Relaxed surfaces of LiRh4In5 (C2/m)

Miller indices refer to the conventional cell with roughly a = 13.6 Å, b = 4.5 Å, c = 5.6 Å, beta = 105.8°. A slab's termination, or an adsorbate's site, needn't be the most stable one. Unless it was free, the lattice is the bulk crystal's, which may come from another functional.

A (100) slab (20 In, 4 Li and 16 Rh atoms), relaxed in r2SCAN+rVV10:
40
Lattice="5.55 0 0 0 9.0188 0 0 0 27.4355" pbc="T T F"
Li 2.582 0 7.284
In 2.449 4.509 7.287
In 4.646 2.227 8.421
In 4.646 6.792 8.421
Rh 1.889 2.299 8.622
Rh 1.889 6.719 8.622
In 0.908 0 9.66
Rh 3.675 0 9.814
In 0.829 4.509 9.798
Rh 3.663 4.509 9.877
In 2.74 2.242 11.125
Rh 5.503 2.237 11.1
In 2.74 6.776 11.125
Rh 5.503 6.782 11.1
Rh 1.799 0 12.434
In 4.588 0 12.384
Rh 1.812 4.509 12.432
In 4.595 4.509 12.417
Li 3.668 2.246 13.718
In 0.893 2.254 13.718
In 0.893 6.765 13.718
Li 3.668 6.773 13.718
Rh 5.538 0 15.001
In 2.741 4.509 15.019
Rh 5.525 4.509 15.003
In 2.748 0 15.051
Rh 1.833 2.237 16.336
In 4.596 2.242 16.31
Rh 1.833 6.782 16.336
In 4.596 6.776 16.31
Rh 3.661 0 17.621
In 0.957 4.509 17.638
Rh 3.673 4.509 17.558
In 0.879 0 17.776
Rh 5.448 2.299 18.813
Rh 5.448 6.719 18.813
In 2.691 2.227 19.015
In 2.691 6.792 19.015
In 4.888 4.509 20.149
Li 4.755 0 20.151

A (100) slab (10 In, 2 Li and 8 Rh atoms), relaxed in r2SCAN+rVV10:
20
Lattice="4.5094 0 0 0 5.55 0 0 0 26.1571" pbc="T T F"
In 0 0.811 7.138
Rh 0 3.63 7.413
In 2.255 2.706 8.299
Rh 2.255 5.5 8.547
Li 0 1.859 9.746
In 0 4.6 9.856
In 2.255 0.866 11.094
Rh 2.255 3.614 11.107
In 0 2.716 12.441
Rh 0 5.499 12.462
Rh 2.255 1.742 13.696
In 2.255 4.526 13.716
Rh 0 3.627 15.05
In 0 0.826 15.063
In 2.255 2.641 16.302
Li 2.255 5.383 16.411
Rh 0 1.741 17.611
In 0 4.535 17.858
Rh 2.255 3.611 18.744
In 2.255 0.88 19.019

A (010) slab (25 In, 5 Li and 20 Rh atoms), relaxed in r2SCAN+rVV10:
50
Lattice="5.55 0 0 1.7865 13.0955 0 0 0 23.3588" pbc="T T F"
Li 0 0 6.399
In 4.606 5.207 6.923
In 2.73 7.888 6.923
In 0.973 2.733 7.068
In 6.364 10.362 7.068
In 2.775 0 7.153
Rh 3.725 2.623 7.272
Rh 3.611 10.473 7.272
Rh 1.856 5.326 7.361
Rh 5.48 7.769 7.361
In 4.695 1.283 9.342
Li 3.668 6.548 9.311
In 2.641 11.813 9.342
In 2.785 3.895 9.44
In 4.551 9.201 9.44
Rh 1.891 1.282 9.485
Rh 5.55 3.904 9.458
In 0.893 6.548 9.48
Rh 1.787 9.191 9.458
Rh 5.445 11.813 9.485
Li 0 0 11.679
In 2.775 0 11.679
In 0.952 2.629 11.679
Rh 3.754 2.589 11.679
In 4.596 5.224 11.679
Rh 1.847 5.251 11.679
Rh 5.489 7.844 11.679
In 2.74 7.871 11.679
Rh 3.583 10.506 11.679
In 6.385 10.466 11.679
Rh 1.891 1.282 13.874
In 2.785 3.895 13.919
Rh 5.55 3.904 13.901
In 0.893 6.548 13.879
Rh 1.787 9.191 13.901
In 4.551 9.201 13.919
Rh 5.445 11.813 13.874
In 4.695 1.283 14.017
Li 3.668 6.548 14.048
In 2.641 11.813 14.017
Rh 1.856 5.326 15.998
Rh 5.48 7.769 15.998
Rh 3.725 2.623 16.087
Rh 3.611 10.473 16.087
In 2.775 0 16.205
In 0.973 2.733 16.291
In 6.364 10.362 16.291
In 4.606 5.207 16.436
In 2.73 7.888 16.436
Li 0 0 16.96

A (31-2) slab (25 In, 5 Li and 20 Rh atoms), relaxed in r2SCAN+rVV10:
50
Lattice="7.8366 0 0 2.6439 9.2291 0 0 0 23.4286" pbc="T T F"
Li 3.913 5.517 6.789
In 6.492 0.933 6.913
In 3.951 8.397 6.937
In 3.924 2.619 7.088
In 9.045 4.58 7.111
In 6.64 6.438 7.109
Rh 1.296 1.836 7.346
Rh 9.232 7.421 7.309
Rh 6.536 9.138 7.346
Rh 6.489 3.654 7.358
Li 10.457 9.205 9.305
In 5.181 4.624 9.4
In 2.629 6.411 9.405
In 2.621 0.898 9.484
Rh 5.244 1.844 9.509
In 7.838 2.745 9.483
Rh 2.604 3.673 9.454
Rh 7.838 5.496 9.531
Rh 5.207 7.352 9.484
In 7.853 8.28 9.464
Rh 3.933 0.005 11.731
In 6.54 0.88 11.709
Rh 1.286 1.815 11.75
In 3.895 2.764 11.702
Li 6.539 3.677 11.714
In 1.347 4.589 11.727
Rh 3.956 5.539 11.679
In 6.539 6.473 11.72
Rh 9.146 7.348 11.697
In 3.943 8.291 11.714
Rh 0.034 0.001 13.945
Rh 5.24 1.857 13.897
In 5.24 4.608 13.946
Rh 7.835 5.509 13.919
In 2.62 6.455 13.945
In 2.613 0.942 14.023
In 7.897 2.729 14.029
Rh 2.638 3.68 13.975
In 7.87 8.302 13.964
Li 5.266 7.377 14.124
Rh 6.589 3.699 16.07
Rh 3.945 5.517 16.082
Rh 9.187 7.445 16.082
Rh 6.491 9.161 16.12
In 6.438 0.915 16.32
In 4.034 2.773 16.318
In 9.154 4.734 16.341
In 6.586 6.42 16.515
In 3.935 8.185 16.492
Li 1.329 1.836 16.639

A (101) slab (25 In, 5 Li and 20 Rh atoms), relaxed in r2SCAN+rVV10:
50
Lattice="4.5094 0 0 0 16.0697 0 0 0 23.4329" pbc="T T F"
Li 2.255 12.859 6.808
In 0 7.943 6.948
In 0 1.744 7.044
In 0 4.79 6.99
In 0 11.016 7.095
In 0 14.742 7.127
Rh 2.255 0.162 7.345
Rh 2.255 9.507 7.316
Rh 2.255 3.286 7.417
Rh 2.255 6.366 7.388
In 2.255 11.261 9.35
Rh 0 12.885 9.307
In 2.255 14.463 9.349
Li 0 6.393 9.356
In 2.255 1.65 9.53
In 2.255 8.023 9.482
Rh 0 9.603 9.489
Rh 0 0.048 9.559
Rh 0 3.232 9.594
In 2.255 4.808 9.562
In 0 11.255 11.62
Rh 2.255 12.844 11.61
In 0 14.433 11.637
Li 2.255 0.007 11.716
Rh 2.255 6.447 11.746
In 0 8.042 11.716
Rh 2.255 9.636 11.687
In 0 1.65 11.795
Rh 2.255 3.239 11.823
In 0 4.828 11.813
Rh 0 12.851 13.839
Rh 0 6.48 13.944
In 2.255 11.275 13.871
In 2.255 14.433 13.903
Rh 0 16.035 13.874
In 2.255 8.06 13.951
In 2.255 1.62 14.084
Rh 0 3.198 14.126
In 2.255 4.823 14.083
Li 0 9.691 14.077
Rh 2.255 9.717 16.045
Rh 2.255 12.797 16.015
Rh 2.255 6.576 16.117
Rh 2.255 15.921 16.088
In 0 1.341 16.306
In 0 5.067 16.338
In 0 11.293 16.443
In 0 14.339 16.389
In 0 8.14 16.484
Li 2.255 3.224 16.625

A (110) slab (30 In, 6 Li and 24 Rh atoms), relaxed in r2SCAN+rVV10:
60
Lattice="5.55 0 0 1.7865 13.8502 0 0 0 27.131" pbc="T T F"
Li 2.982 0.128 7.285
In 1.241 7.078 7.278
In 0.956 2.528 8.01
In 4.605 9.493 7.998
Rh 1.814 9.496 8.229
Rh 3.674 2.641 8.254
In 4.56 5.073 8.62
In 2.706 11.985 8.631
Rh 1.788 5.008 8.933
Rh 5.495 11.879 9.024
In 4.646 0.533 9.555
Rh 1.877 0.456 9.734
In 2.845 7.47 9.716
Rh 5.569 7.382 9.795
In 2.719 2.974 10.636
Rh 5.511 2.971 10.614
Rh 3.628 9.921 10.628
In 6.396 9.898 10.641
Li 1.794 12.412 11.318
In 0.902 5.433 11.426
Li 3.724 5.451 11.352
In 4.547 12.396 11.438
In 0.916 1.019 12.266
Rh 3.703 1.017 12.292
Rh 1.833 7.93 12.279
In 4.596 7.954 12.309
Rh 1.82 3.497 13.171
In 4.586 3.471 13.157
In 2.686 10.414 13.156
Rh 5.465 10.439 13.174
Rh 5.54 5.931 13.957
In 2.769 5.956 13.975
Rh 3.635 12.874 13.96
In 6.418 12.899 13.974
Rh 5.516 1.504 14.839
In 6.409 8.417 14.822
In 2.752 1.501 14.865
Rh 3.622 8.44 14.852
In 0.908 3.975 15.693
In 4.553 10.938 15.706
Li 3.661 3.959 15.813
Li 1.731 10.92 15.779
Rh 1.827 6.45 16.503
In 4.609 6.472 16.49
In 2.736 13.397 16.495
Rh 5.494 13.399 16.517
Rh 5.436 8.989 17.336
Rh 1.791 2.065 17.397
In 2.61 8.901 17.415
In 4.572 1.987 17.576
Rh 5.51 4.492 18.107
Rh 3.667 11.362 18.199
In 2.749 4.385 18.5
In 6.444 11.298 18.511
Rh 3.64 6.875 18.902
Rh 1.781 13.73 18.877
In 6.4 6.878 19.133
In 4.499 13.843 19.121
Li 0.687 2.392 19.846
In 4.214 9.293 19.853

A (100) slab (20 In, 4 Li and 16 Rh atoms), relaxed in RPBE:
40
Lattice="5.6774 0 0 0 9.2394 0 0 0 27.7243" pbc="T T F"
In 2.398 0 7.219
Li 2.662 4.62 7.367
In 4.737 2.334 8.439
In 4.737 6.906 8.439
Rh 1.917 2.26 8.643
Rh 1.917 6.979 8.643
In 0.925 4.62 9.711
In 0.849 0 9.865
Rh 3.739 0 9.937
Rh 3.759 4.62 9.877
In 2.797 2.322 11.198
Rh 5.627 2.33 11.187
In 2.797 6.917 11.198
Rh 5.627 6.909 11.187
In 4.704 0 12.519
In 4.703 4.62 12.492
Rh 1.866 0 12.567
Rh 1.855 4.62 12.564
In 0.916 2.311 13.862
Li 3.754 2.317 13.862
In 0.916 6.928 13.862
Li 3.754 6.923 13.862
In 2.805 0 15.205
Rh 5.643 0 15.157
In 2.806 4.62 15.232
Rh 5.654 4.62 15.16
Rh 1.882 2.33 16.537
In 4.712 2.322 16.526
Rh 1.882 6.909 16.537
In 4.712 6.917 16.526
Rh 3.77 0 17.787
Rh 3.75 4.62 17.847
In 0.983 0 17.86
In 0.906 4.62 18.013
Rh 5.592 2.26 19.082
Rh 5.592 6.979 19.082
In 2.772 2.334 19.286
In 2.772 6.906 19.286
Li 4.847 4.62 20.357
In 5.111 0 20.506

A (100) slab with H added as an adsorbate (1 H, 20 In, 4 Li and 16 Rh atoms), relaxed in RPBE with the first 30 atoms held:
41
Lattice="5.6774 0 0 0 9.2394 0 0 0 27.7243" pbc="T T F"
In 2.398 0 5.969
Li 2.662 4.62 6.117
In 4.737 2.334 7.189
In 4.737 6.906 7.189
Rh 1.917 2.26 7.393
Rh 1.917 6.979 7.393
In 0.925 4.62 8.461
In 0.849 0 8.615
Rh 3.759 4.62 8.627
Rh 3.739 0 8.687
In 2.797 2.322 9.948
Rh 5.627 2.33 9.937
In 2.797 6.917 9.948
Rh 5.627 6.909 9.937
In 4.703 4.62 11.242
Rh 1.866 0 11.317
In 4.704 0 11.269
Rh 1.855 4.62 11.314
In 0.916 2.311 12.612
Li 3.754 2.317 12.612
In 0.916 6.928 12.612
Li 3.754 6.923 12.612
Rh 5.643 0 13.907
Rh 5.654 4.62 13.91
In 2.805 0 13.955
In 2.806 4.62 13.982
Rh 1.882 2.33 15.287
In 4.712 2.322 15.276
Rh 1.882 6.909 15.287
In 4.712 6.917 15.276
Rh 3.802 0.032 16.535
Rh 3.737 4.605 16.589
In 0.993 9.225 16.611
In 0.887 4.596 16.73
Rh 5.603 6.946 17.82
Rh 5.585 2.228 17.987
In 2.775 2.31 17.998
In 2.776 6.861 18.04
Li 4.896 4.57 19.12
In 5.06 9.149 19.258
H 0.391 2.957 19.371

A (100) slab with H added as an adsorbate (1 H, 20 In, 4 Li and 16 Rh atoms), relaxed in RPBE with the first 30 atoms held:
41
Lattice="5.6774 0 0 0 9.2394 0 0 0 27.7243" pbc="T T F"
In 2.398 0 5.969
Li 2.662 4.62 6.117
In 4.737 2.334 7.189
In 4.737 6.906 7.189
Rh 1.917 2.26 7.393
Rh 1.917 6.979 7.393
In 0.925 4.62 8.461
In 0.849 0 8.615
Rh 3.759 4.62 8.627
Rh 3.739 0 8.687
In 2.797 2.322 9.948
Rh 5.627 2.33 9.937
In 2.797 6.917 9.948
Rh 5.627 6.909 9.937
In 4.703 4.62 11.242
Rh 1.866 0 11.317
In 4.704 0 11.269
Rh 1.855 4.62 11.314
In 0.916 2.311 12.612
Li 3.754 2.317 12.612
In 0.916 6.928 12.612
Li 3.754 6.923 12.612
Rh 5.643 0 13.907
Rh 5.654 4.62 13.91
In 2.805 0 13.955
In 2.806 4.62 13.982
Rh 1.882 2.33 15.287
In 4.712 2.322 15.276
Rh 1.882 6.909 15.287
In 4.712 6.917 15.276
Rh 3.73 9.238 16.544
In 0.915 0.01 16.555
In 0.981 4.616 16.742
Rh 3.822 4.646 16.652
Rh 5.641 7.009 17.824
Rh 5.454 2.346 17.897
In 2.585 2.118 18.112
H 4.249 3.662 18.082
In 2.791 6.954 18.052
Li 5.181 4.86 19.234
In 5.19 9.236 19.295
